Relaxed structures from a DFT study of these cases:
- Sn on Ga's site near the interface of amorphous HfO2 on amorphous InGa3Zn2O8
- Sn on Ga's site with added H near the interface of amorphous HfO2 on amorphous InGa3Zn2O8

They can include metastable forms and reference structures, such as a clean host or a free molecule. Learned potentials proposed many of the starting structures, and made any amorphous part.

A periodic cell (Ga29HHf40In10O160SnZn20, charge +2), relaxed in r2SCAN:
261
Lattice="11 0 0 0 11 0 0 0 25.96" pbc="T T T"
O 6.296 8.409 0.009
Ga 0.866 4.875 0.192
O 0.621 1.347 0.364
Ga 1.816 9.371 0.539
O 4.52 5.76 0.727
O 4.279 10.995 0.66
O 0.553 8.056 0.817
O 3.451 8.467 0.912
Zn 4.763 1.899 0.967
O 10.271 5.853 0.957
In 9.739 2.441 1.083
O 7.696 9.972 1.337
Zn 7.281 0.862 1.726
O 1.831 5.516 1.688
O 7.188 5.874 1.708
Zn 7.088 7.98 1.782
In 9.783 9.828 1.839
O 1.03 10.372 1.93
Zn 5.71 4.581 2.035
Ga 1.402 1.296 2.109
O 6.218 2.621 2.131
Ga 4.503 9.769 2.085
O 3.153 2.026 2.161
Ga 0.513 6.788 2.277
O 9.045 7.794 2.338
O 0.597 3.034 2.39
In 3.473 6.763 2.447
O 9.338 0.873 2.483
O 8.922 3.734 2.549
Ga 8.908 5.62 2.512
Zn 2.613 3.838 2.682
O 5.243 8.071 2.848
O 5.779 0.048 2.984
O 1.715 7.858 3.18
O 4.249 4.86 3.346
O 3.346 10.165 3.473
Zn 7.545 2.917 3.581
O 10.595 5.809 3.572
Zn 4.075 1.011 3.662
Ga 1.505 9.672 3.719
Ga 0.16 4.074 3.886
O 10.317 9.636 4.014
O 1.169 0.752 4.056
O 8.179 6.038 4.287
In 10.087 0.8 4.506
In 9.081 7.927 4.494
Ga 6.757 10.615 4.458
O 1.894 4.278 4.584
Ga 5.487 7.828 4.687
O 7.117 8.852 4.702
O 3.519 6.86 4.829
O 8.046 0.895 4.984
O 10.245 2.961 5.043
O 6.673 3.52 5.126
Ga 3.512 4.998 5.121
O 3.712 1.975 5.225
Ga 7.255 5.168 5.566
O 1.633 9.33 5.594
O 5.907 6.388 5.722
O 5.862 0.209 5.966
In 1.934 1.249 5.963
Ga 2.783 8.018 6.024
Zn 5.128 2.825 6.133
O 4.588 8.66 6.322
O 9.748 7.867 6.479
O 10.838 0.333 6.59
Zn 10.993 9.324 6.631
Ga 7.442 1.02 6.777
Ga 10.469 3.348 6.815
O 4.1 4.446 6.804
Ga 4.742 10.343 7.098
O 1.147 2.7 7.271
O 10.523 5.102 7.346
O 7.957 5.176 7.307
O 3.04 0.015 7.373
Zn 5.67 7.234 7.391
O 6.343 2.269 7.583
O 9.145 2.295 7.633
O 2.083 7.355 7.606
Ga 9.141 6.595 7.654
O 8.323 10.709 7.831
Zn 1.165 5.691 7.864
Ga 9.929 0.601 8.232
O 7.388 7.618 8.287
O 5.778 10.381 8.611
In 7.716 3.555 8.669
Ga 4.275 4.547 8.692
O 0.389 9.765 8.659
O 4.548 6.576 8.833
Ga 2.207 10.224 8.817
Zn 1.899 2.352 8.929
Ga 7.429 9.39 8.901
Zn 5.505 1.438 9.202
O 3.837 2.756 9.18
O 10.146 6.958 9.287
O 2.417 5.319 9.374
Ga 2.858 7.311 9.351
O 3.501 9.088 9.471
O 6.032 4.555 9.562
O 2.069 0.595 9.99
Ga 10.722 8.706 10.045
O 9.927 0.91 10.085
O 7.227 1.979 10.078
In 6.246 6.592 10.15
O 8.908 9.294 10.238
O 8.893 4.118 10.539
O 6.363 8.792 10.526
O 1.406 7.776 10.551
O 1.139 2.863 10.663
Ga 4.788 9.816 10.694
O 4.927 0.627 10.873
Sn 9.635 5.933 10.933
Ga 8.302 0.822 11.037
Ga 1.884 4.519 10.983
Zn 0.567 0.389 11.126
In 3.37 1.887 11.266
O 7.974 6.816 11.288
Zn 7.177 3.366 11.542
O 0.272 5.11 11.607
O 3.478 3.966 11.675
Ga 7.839 8.786 11.764
O 5.04 6.63 11.853
O 0.14 9.526 11.911
In 10.278 2.989 12.022
O 7.615 10.615 12.267
Ga 1.352 8.059 12.421
O 4.317 9.218 12.369
O 8.318 2.014 12.517
Ga 4.627 5.039 12.549
O 10.47 7.096 12.722
O 10.968 1.176 12.786
O 6.111 4.018 12.891
O 2.775 0.867 12.951
O 2.162 6.411 12.973
H 9.83 7.678 13.16
Zn 5.625 7.989 13.185
O 1.285 3.536 13.407
O 7.605 8.124 13.485
Zn 10.323 10.435 13.476
O 9.72 4.255 13.624
Zn 3.462 10.17 13.704
Hf 0.485 5.332 13.814
Hf 7.324 0.804 14.107
Hf 1.499 1.742 14.211
O 1.939 8.623 14.16
O 4.348 5.261 14.412
O 5.617 2.016 14.738
Zn 8.298 6.8 14.735
O 8.876 10.693 14.739
Hf 3.166 6.936 14.799
Hf 5.83 4.017 14.999
O 4.896 7.978 14.977
O 0.509 10.941 15.11
O 7.488 5.069 15.239
O 8.322 2.165 15.328
O 6.052 10.61 15.265
O 1.736 5.558 15.429
O 10.174 5.947 15.407
O 2.884 2.349 15.575
O 0.054 2.403 15.606
O 3.224 10.568 15.555
Hf 9.298 4.004 15.728
Hf 9.827 0.896 16.125
Hf 4.554 0.97 16.177
Hf 1.46 9.511 16.229
O 7.779 7.679 16.374
Hf 6.103 8.904 16.494
O 2.587 7.705 16.638
O 10.896 8.121 16.699
O 5.553 4.074 16.986
O 10.983 4.205 17.087
Hf 0.686 6.261 17.079
Hf 1.806 3.091 17.182
O 8.463 4.451 17.537
O 10.156 10.431 17.503
O 5.944 1.287 17.609
O 5.364 7.272 17.602
Hf 6.85 5.782 17.832
Hf 9.107 8.535 17.793
O 7.489 9.791 17.848
O 9.437 1.912 17.88
O 3.505 2.005 17.941
O 4.891 9.835 17.893
O 2.144 10.134 17.928
O 2.201 4.901 18.055
O 1.005 1.801 18.465
Hf 3.608 8.176 18.482
Hf 5.302 2.955 18.778
O 8.191 6.947 18.807
Hf 9.994 3.735 18.889
O 10.713 5.86 18.883
O 1.607 7.6 19.011
Hf 6.408 0.038 19.241
Hf 10.064 0.491 19.255
Hf 2.679 0.575 19.342
O 6.029 4.919 19.396
O 10.107 8.53 19.561
O 3.782 6.572 19.736
O 6.917 2.189 19.787
Hf 1.748 5.706 19.947
O 4.64 0.984 19.999
O 3.243 9.517 20.114
O 8.356 10.872 20.121
O 8.765 4.597 20.187
O 0.765 10.883 20.191
O 0.674 3.963 20.273
O 4.235 3.499 20.432
O 9.835 2.163 20.451
Hf 9.449 6.547 20.477
Hf 0.932 8.857 20.562
O 6.144 9.799 20.928
O 2.356 1.715 21.1
Hf 4.724 5.385 21.189
Hf 7.623 3.301 21.323
O 0.392 6.853 21.283
O 8.083 7.748 21.368
Hf 0.536 2.364 21.535
O 2.624 5.6 21.761
Hf 8.099 9.689 21.831
Hf 4.369 9.093 21.876
O 10.283 9.539 21.943
Hf 4.217 2.065 22.001
O 6.627 4.943 21.974
O 5.302 7.229 22.034
O 2.284 8.474 22.152
O 9.122 5.697 22.435
O 4.215 0.012 22.516
O 6.234 2.175 22.502
O 4.244 4.017 22.901
O 8.707 2.844 22.963
Hf 7.232 6.712 22.951
O 0.467 3.534 23.126
Hf 1.628 6.797 23.094
O 0.433 0.981 23.214
O 7.201 8.75 23.507
O 8.676 10.805 23.511
Hf 10.673 10.2 23.767
Hf 9.637 4.432 23.905
O 3.164 1.759 24.016
O 0.31 8.237 23.965
O 4.278 8.965 24.016
Hf 7.106 2.218 24.417
O 3.107 6.394 24.406
O 0.311 5.825 24.522
O 5.8 5.992 24.466
Hf 3.917 10.903 24.555
O 6.062 0.34 24.689
Hf 1.264 2.221 24.658
O 8.502 6.555 24.708
Hf 4.139 4.509 24.791
O 1.91 10.318 24.943
O 8.025 3.939 25.092
Hf 7.495 9.994 25.167
Hf 4.64 7.49 25.35
O 5.418 3.026 25.404
Hf 10.19 7.392 25.406
O 10.674 3.522 25.53
O 2.327 3.855 25.476
O 9.604 9.44 25.526
Zn 7.198 5.511 25.807
O 8.204 1.283 25.895

A periodic cell (Ga29HHf40In10O160SnZn20, charge +2), relaxed in r2SCAN:
261
Lattice="11 0 0 0 11 0 0 0 25.96" pbc="T T T"
O 6.297 8.418 0.009
Ga 0.873 4.878 0.189
O 0.635 1.352 0.373
Ga 1.822 9.38 0.544
O 4.293 0 0.661
O 4.526 5.765 0.727
O 0.55 8.071 0.822
O 3.455 8.474 0.913
Zn 4.776 1.903 0.97
O 10.279 5.859 0.951
In 9.757 2.444 1.093
O 7.708 9.979 1.331
Zn 7.294 0.866 1.729
O 1.839 5.521 1.682
O 7.196 5.879 1.707
Zn 7.096 7.986 1.783
In 9.792 9.829 1.845
O 1.038 10.377 1.936
Zn 5.72 4.589 2.043
Ga 1.415 1.3 2.121
O 6.227 2.627 2.128
Ga 4.513 9.775 2.09
O 3.166 2.034 2.165
Ga 0.522 6.793 2.275
O 9.05 7.799 2.342
O 0.606 3.037 2.396
O 9.343 0.876 2.49
O 8.93 3.741 2.546
Ga 8.916 5.627 2.515
In 3.481 6.769 2.454
Zn 2.628 3.847 2.685
O 5.248 8.078 2.853
O 5.793 0.053 2.994
O 1.726 7.861 3.176
O 4.26 4.878 3.351
O 3.353 10.172 3.474
Zn 7.556 2.924 3.58
O 10.607 5.813 3.569
Zn 4.088 1.017 3.665
Ga 1.515 9.67 3.726
Ga 0.177 4.08 3.894
O 10.326 9.639 4.021
O 1.178 0.752 4.059
O 8.19 6.044 4.286
In 10.097 0.809 4.516
In 9.087 7.931 4.502
Ga 6.768 10.627 4.475
O 1.914 4.28 4.58
Ga 5.49 7.843 4.694
O 7.125 8.861 4.704
O 3.517 6.869 4.853
O 8.059 0.905 5
O 10.266 2.973 5.055
O 6.673 3.537 5.111
Ga 3.524 5.009 5.133
O 3.728 1.96 5.24
Ga 7.261 5.177 5.564
O 1.64 9.327 5.602
O 5.916 6.401 5.72
O 5.885 0.212 5.992
In 1.947 1.224 5.967
Zn 5.147 2.821 6.132
Ga 2.792 8.022 6.061
O 4.6 8.669 6.335
O 9.756 7.866 6.488
O 10.846 0.336 6.592
Zn 10.99 9.331 6.633
Ga 7.468 1.028 6.8
Ga 10.514 3.357 6.827
O 4.128 4.444 6.804
Ga 4.759 10.348 7.12
O 1.18 2.681 7.275
O 7.956 5.197 7.307
O 3.049 0.001 7.387
O 10.533 5.106 7.374
Zn 5.694 7.242 7.394
O 6.375 2.296 7.581
O 9.186 2.309 7.648
Ga 9.133 6.613 7.683
O 2.095 7.391 7.658
O 8.345 10.728 7.864
Zn 1.124 5.765 7.957
Ga 9.961 0.613 8.257
O 7.398 7.637 8.298
O 5.787 10.405 8.638
In 7.763 3.579 8.668
Ga 4.306 4.553 8.688
O 0.379 9.786 8.664
O 4.573 6.568 8.829
Ga 2.214 10.185 8.822
Zn 1.97 2.307 8.907
Ga 7.441 9.404 8.936
Zn 5.526 1.454 9.208
O 3.88 2.764 9.196
O 10.148 6.965 9.306
O 2.452 5.329 9.403
Ga 2.889 7.311 9.409
O 3.533 9.082 9.489
O 6.058 4.543 9.599
O 2.102 0.553 9.997
O 7.276 1.952 10.038
Ga 10.717 8.716 10.046
O 9.971 0.966 10.122
In 6.25 6.601 10.167
O 8.907 9.308 10.248
O 8.899 4.176 10.546
O 1.398 7.779 10.566
O 6.377 8.805 10.551
O 1.252 2.816 10.652
Ga 4.81 9.84 10.707
O 4.97 0.657 10.913
Ga 8.32 0.804 11.047
Ga 1.936 4.503 10.991
Sn 9.685 6.011 11.027
Zn 0.636 0.332 11.183
In 3.369 1.864 11.287
O 7.956 6.814 11.31
Zn 7.112 3.347 11.455
O 0.276 4.98 11.554
In 10.309 2.933 11.807
O 3.478 3.926 11.776
O 4.967 6.643 11.823
Ga 7.862 8.742 11.809
O 0.094 9.523 11.905
O 7.708 10.588 12.296
O 4.332 9.27 12.383
O 8.24 2.027 12.507
Ga 1.16 7.975 12.456
Ga 4.647 5.048 12.558
O 10.449 7.015 12.732
O 10.868 1.16 12.769
O 2.648 0.835 12.924
O 6.178 4.082 12.875
O 2.147 6.364 12.974
Zn 5.57 8 13.182
O 1.093 3.511 13.422
H 8.634 4.476 13.406
Zn 10.183 10.394 13.43
O 9.566 4.215 13.481
O 7.491 8.127 13.521
Zn 3.351 10.142 13.677
Hf 0.46 5.37 13.768
Hf 7.292 0.83 14.088
Hf 1.388 1.715 14.208
O 1.879 8.584 14.16
O 4.379 5.266 14.425
O 5.568 2.037 14.718
Zn 8.413 6.878 14.683
Hf 3.139 6.922 14.787
O 8.804 10.685 14.763
Hf 5.876 4.026 14.988
O 4.845 7.986 14.992
O 7.581 5.036 15.139
O 0.442 10.934 15.102
O 8.262 2.171 15.343
O 6.005 10.626 15.251
O 1.71 5.547 15.41
O 10.163 5.847 15.389
O 3.164 10.559 15.536
O 2.803 2.315 15.556
O 10.951 2.406 15.598
Hf 9.29 3.965 15.856
Hf 9.771 0.87 16.125
Hf 4.529 0.942 16.154
Hf 1.421 9.505 16.214
O 7.774 7.64 16.373
Hf 6.101 8.901 16.449
O 2.552 7.687 16.637
O 10.861 8.08 16.684
O 5.612 4.122 16.978
O 10.998 4.186 17.134
Hf 0.699 6.247 17.08
Hf 1.816 3.083 17.186
O 10.164 10.415 17.5
O 5.935 1.303 17.582
O 8.453 4.454 17.576
O 5.364 7.297 17.614
Hf 9.095 8.523 17.791
O 7.486 9.794 17.814
O 4.877 9.857 17.835
O 9.432 1.92 17.883
O 3.512 2.02 17.926
Hf 6.83 5.818 17.854
O 2.134 10.109 17.921
O 2.219 4.905 18.05
O 1.012 1.778 18.455
Hf 3.595 8.193 18.464
Hf 5.311 2.964 18.76
O 8.194 6.951 18.826
Hf 10.024 3.727 18.943
O 10.722 5.851 18.9
O 1.603 7.599 19.011
Hf 6.41 0.046 19.211
Hf 10.077 0.485 19.246
Hf 2.687 0.565 19.327
O 6.027 4.937 19.411
O 10.109 8.529 19.558
O 3.779 6.583 19.732
O 6.92 2.2 19.771
Hf 1.76 5.71 19.946
O 4.647 0.983 19.975
O 3.256 9.524 20.101
O 8.359 10.874 20.098
O 8.784 4.596 20.218
O 0.774 10.882 20.194
O 0.702 3.947 20.278
O 4.252 3.497 20.428
O 9.862 2.148 20.454
Hf 9.457 6.555 20.491
Hf 0.932 8.857 20.56
O 6.146 9.803 20.899
O 2.373 1.701 21.089
Hf 4.726 5.393 21.191
Hf 7.605 3.308 21.326
O 0.399 6.854 21.288
O 8.087 7.756 21.372
Hf 0.557 2.338 21.543
O 2.63 5.603 21.761
Hf 8.095 9.699 21.82
Hf 4.379 9.098 21.869
O 10.283 9.54 21.937
Hf 4.225 2.067 21.997
O 6.63 4.952 21.981
O 5.305 7.234 22.029
O 2.293 8.479 22.141
O 4.235 0.015 22.513
O 6.239 2.174 22.501
O 9.128 5.719 22.457
O 8.714 2.845 22.947
O 4.249 4.017 22.899
Hf 7.233 6.726 22.962
O 0.481 3.523 23.123
Hf 1.639 6.806 23.095
O 0.445 0.976 23.217
O 7.181 8.77 23.492
O 8.678 10.809 23.502
Hf 10.673 10.198 23.763
Hf 9.657 4.42 23.891
O 3.174 1.758 24.009
O 0.324 8.244 23.964
O 4.279 8.966 24.012
Hf 7.115 2.226 24.421
O 3.112 6.397 24.407
O 0.315 5.827 24.514
O 5.802 5.999 24.466
Hf 3.93 10.904 24.555
O 6.074 0.349 24.692
Hf 1.278 2.217 24.666
O 8.486 6.612 24.723
Hf 4.149 4.514 24.791
O 1.923 10.328 24.948
O 8.032 3.961 25.066
Hf 7.502 9.995 25.162
O 5.428 3.032 25.401
Hf 10.197 7.395 25.404
Hf 4.642 7.496 25.355
O 10.682 3.522 25.528
O 2.336 3.856 25.473
O 9.61 9.448 25.517
Zn 7.21 5.523 25.806
O 8.216 1.303 25.895

A periodic cell (Ga29HHf40In10O160SnZn20, charge +2), relaxed in HSE06:
261
Lattice="11 0 0 0 11 0 0 0 25.96" pbc="T T T"
O 6.391 8.377 0.006
Ga 0.935 4.914 0.141
O 0.693 1.425 0.459
Ga 1.891 9.37 0.542
O 4.456 10.926 0.625
O 4.617 5.749 0.726
O 0.612 8.07 0.814
Zn 4.92 1.832 0.938
O 10.363 5.863 0.927
O 3.515 8.447 0.883
In 9.789 2.396 1.042
O 7.815 9.923 1.338
O 1.929 5.572 1.603
O 7.301 5.823 1.739
Zn 7.397 0.805 1.769
Zn 7.209 7.93 1.785
In 9.864 9.777 1.897
O 1.083 10.358 1.921
O 3.279 1.93 2.071
O 6.327 2.575 2.136
Zn 5.827 4.529 2.051
Ga 4.624 9.739 2.068
Ga 1.495 1.288 2.182
Zn 2.767 3.816 2.261
Ga 0.585 6.782 2.26
In 3.562 6.767 2.406
O 9.16 7.737 2.382
O 9.448 0.847 2.494
O 9.023 3.674 2.471
Ga 9.044 5.545 2.541
O 0.934 3.103 2.588
O 5.363 8.06 2.784
O 5.886 0.001 2.992
O 1.799 7.833 3.163
O 4.221 4.719 3.252
O 3.425 10.145 3.408
O 10.757 5.732 3.541
Zn 4.175 0.989 3.627
Zn 7.704 2.866 3.584
Ga 1.592 9.648 3.676
O 10.36 9.579 4.037
O 1.23 0.675 4.059
Ga 0.457 4.106 4.074
O 8.378 5.934 4.326
In 10.154 0.738 4.546
Ga 6.835 10.561 4.483
Ga 5.608 7.774 4.627
In 9.167 7.852 4.556
O 3.744 6.843 4.658
O 7.22 8.799 4.674
O 8.106 0.855 4.979
O 10.397 2.913 5.03
O 6.817 3.478 5.106
Ga 3.753 4.96 5.053
O 3.752 1.914 5.195
O 1.92 4.626 5.166
O 1.735 9.292 5.527
Ga 7.44 5.093 5.627
O 6.048 6.288 5.592
Ga 2.899 7.963 5.845
O 5.9 0.158 5.959
In 2.043 1.038 5.962
Zn 5.259 2.689 6.074
O 4.68 8.601 6.245
O 9.861 7.688 6.533
O 10.835 0.176 6.592
Zn 0.106 9.174 6.608
O 4.374 4.358 6.691
Ga 7.48 0.986 6.777
Ga 10.562 3.183 6.832
Zn 1.716 5.129 7.09
Ga 4.794 10.261 7.093
O 1.217 2.452 7.216
O 2.239 7.099 7.32
Zn 5.745 7.086 7.268
O 10.82 4.904 7.359
O 8.165 5.115 7.359
O 3.078 10.86 7.373
O 6.431 2.23 7.598
O 9.194 2.215 7.621
Ga 9.619 6.274 7.7
O 8.289 10.636 7.776
Ga 9.893 0.507 8.19
O 7.161 7.603 8.387
Ga 4.435 4.308 8.616
O 0.541 9.409 8.555
O 5.737 10.369 8.644
In 7.798 3.465 8.727
O 4.665 6.349 8.693
O 2.556 4.703 8.822
Zn 2.077 2.345 8.862
Ga 7.335 9.35 8.897
Ga 2.226 10.13 8.856
Ga 3.07 7.175 8.954
O 4.034 2.523 9.178
Zn 5.587 1.296 9.341
O 10.167 6.741 9.488
O 3.492 8.944 9.465
O 6.134 4.447 9.602
Ga 10.529 8.551 9.84
O 2.06 0.51 9.987
O 10.022 0.76 10.017
O 8.824 9.16 10.027
O 7.357 1.792 10.092
In 6.261 6.554 10.096
O 2.289 6.654 10.522
O 1.312 2.881 10.582
O 8.942 3.982 10.595
Ga 1.996 4.688 10.609
O 6.331 8.868 10.695
Ga 4.678 9.74 10.809
O 4.854 0.548 11.073
Ga 8.449 0.681 11.082
Zn 0.577 0.135 11.153
In 3.275 1.89 11.294
Sn 9.591 5.79 11.329
O 7.931 6.747 11.305
H 2.827 6.933 11.278
O 0.539 9.138 11.322
O 0.425 5.069 11.535
Zn 7.246 3.257 11.604
O 3.432 4.007 11.609
In 10.594 3.014 11.832
O 5.037 6.542 11.796
Ga 7.894 8.607 11.772
O 8.558 10.252 12.238
O 4.048 9.122 12.426
Ga 4.641 4.958 12.543
O 7.862 1.659 12.632
O 10.797 1.11 12.657
Ga 0.922 8.076 12.745
O 10.347 7.071 12.844
O 2.513 0.933 12.978
O 6.064 3.858 12.967
O 2.06 6.589 13.061
Zn 5.472 7.94 13.139
O 9.563 4.48 13.197
O 1.061 3.431 13.499
O 7.358 8.148 13.498
Zn 9.666 10.84 13.625
Hf 0.479 5.323 13.735
Zn 3.232 10.221 13.682
Hf 6.819 1.179 14.279
Hf 1.223 1.634 14.336
O 1.661 8.704 14.338
O 4.333 5.342 14.384
Zn 8.336 6.959 14.637
Hf 3.074 6.993 14.821
O 5.072 2.112 14.964
O 4.779 8.049 14.998
O 8.275 0.027 15.055
Hf 5.801 4.061 15.081
O 5.678 10.677 15.205
O 0.085 10.931 15.15
O 10.278 2.368 15.256
O 7.576 2.724 15.272
O 7.346 5.35 15.41
O 1.698 5.584 15.39
O 10.156 5.849 15.367
O 2.773 10.784 15.482
Hf 9.12 4.094 15.656
O 2.338 2.395 15.793
Hf 9.539 0.868 16.286
O 7.82 7.845 16.332
Hf 1.216 9.557 16.318
Hf 4.329 0.793 16.366
Hf 6.07 8.963 16.371
O 2.447 7.763 16.668
O 10.765 8.057 16.758
O 0.02 4.04 17.045
Hf 0.611 6.197 17.001
O 5.487 4.176 17.053
Hf 1.857 3.154 17.508
O 8.492 4.445 17.525
O 5.399 7.39 17.589
O 4.696 9.927 17.582
O 10.238 10.422 17.57
O 5.935 1.3 17.651
Hf 6.833 5.835 17.737
Hf 9.032 8.567 17.849
O 7.423 9.873 17.885
O 9.31 1.867 18
O 2.208 5.082 18.025
O 2.121 10.167 17.97
O 3.507 1.985 18.06
Hf 3.573 8.246 18.422
O 0.914 1.744 18.587
Hf 5.372 2.992 18.783
O 8.198 6.943 18.776
Hf 9.997 3.708 18.861
O 10.734 5.837 18.86
O 1.626 7.701 19.115
Hf 6.541 0.168 19.319
Hf 10.197 0.511 19.334
O 6.071 4.97 19.367
Hf 2.75 0.5 19.451
O 10.085 8.519 19.619
O 3.807 6.611 19.694
O 6.993 2.241 19.813
Hf 1.778 5.792 19.931
O 4.729 1.004 20.055
O 3.448 9.562 20.074
O 0.796 3.949 20.168
O 8.804 4.59 20.157
O 8.454 10.914 20.18
O 0.855 10.849 20.31
O 4.293 3.516 20.422
O 9.913 2.192 20.51
Hf 9.463 6.529 20.45
Hf 0.878 8.832 20.639
O 6.241 9.837 20.947
O 2.431 1.724 21.133
Hf 4.773 5.422 21.121
O 0.398 6.825 21.32
Hf 7.703 3.341 21.366
O 8.127 7.727 21.378
Hf 0.632 2.437 21.543
O 2.681 5.623 21.731
Hf 4.462 9.102 21.859
Hf 8.157 9.675 21.855
Hf 4.301 2.082 22.005
O 6.654 4.954 21.953
O 5.366 7.236 22.025
O 10.31 9.516 21.996
O 2.362 8.468 22.099
O 9.131 5.629 22.404
O 4.277 0.016 22.52
O 6.313 2.197 22.512
O 4.292 4.023 22.884
Hf 7.285 6.69 22.948
O 8.773 2.852 23
O 0.562 3.559 23.148
Hf 1.73 6.808 23.087
O 0.479 1.01 23.253
O 7.289 8.728 23.523
O 8.731 10.81 23.524
Hf 10.727 10.22 23.791
Hf 9.694 4.449 23.932
O 3.242 1.768 24.039
O 0.437 8.27 23.982
O 4.337 8.959 24.011
Hf 7.194 2.199 24.419
O 3.194 6.376 24.401
O 0.387 5.843 24.486
O 5.883 5.973 24.471
Hf 4.001 10.9 24.549
O 6.152 0.335 24.659
Hf 1.347 2.212 24.692
O 8.612 6.502 24.683
Hf 4.231 4.498 24.77
O 1.984 10.384 24.987
O 8.114 3.911 25.131
Hf 7.571 9.981 25.178
Hf 4.724 7.486 25.345
O 5.508 3.02 25.39
Hf 10.277 7.405 25.388
O 10.762 3.528 25.537
O 2.421 3.85 25.525
O 9.672 9.425 25.503
Zn 7.295 5.503 25.824
O 8.276 1.245 25.904
